Relaxed structures from a DFT study of the aqueous cleavage of the Si-C bond of SiF3-CH3 (a cluster model of a low-k organosilicate) by HF2⁻; no further explicit waters

They can include metastable forms and fragments. Learned potentials proposed many of the starting structures.

The reactants' complex (1 C, 5 F, 4 H and 1 Si atoms, charge -1, singlet), relaxed in B3LYP-D4 in a continuum of water:
11
pbc="F F F"
F -1.028 -0.281 -0.834
Si 0.196 0.439 -0.101
F 0.929 -0.699 0.747
F -0.457 1.432 0.967
C 1.312 1.288 -1.255
F -1.648 -3.146 1.06
F -2.077 -1.244 2.248
H 1.731 0.569 -1.976
H 2.139 1.761 -0.702
H 0.762 2.067 -1.807
H -1.86 -2.188 1.653

The products' complex (1 C, 5 F, 4 H and 1 Si atoms, charge -1, singlet), relaxed in B3LYP-D4 in a continuum of water:
11
pbc="F F F"
F -1.276 0.167 -1.257
Si -1.268 -1.195 -0.357
F -0.181 -1.893 -1.429
F -2.342 -0.483 0.72
C 1.528 1.44 0.43
F -2.361 -2.361 -0.691
F -0.209 -1.43 0.863
H 2.111 2.361 0.284
H 1.907 0.899 1.309
H 0.47 1.694 0.587
H 1.62 0.8 -0.46

An intermediate (1 C, 5 F, 4 H and 1 Si atoms, charge -1, singlet), relaxed in B3LYP-D4 in a continuum of water:
11
pbc="F F F"
F -0.269 -0.448 2.239
Si 0.034 0.349 0.837
F 1.06 1.417 1.665
F -0.971 1.596 0.469
C 1.295 -0.262 -0.382
F -2.553 -0.283 -1.889
F -1.213 -0.719 0.107
H 2.286 0.19 -0.234
H 1.389 -1.358 -0.306
H 0.956 -0.043 -1.408
H -2.012 -0.44 -1.098
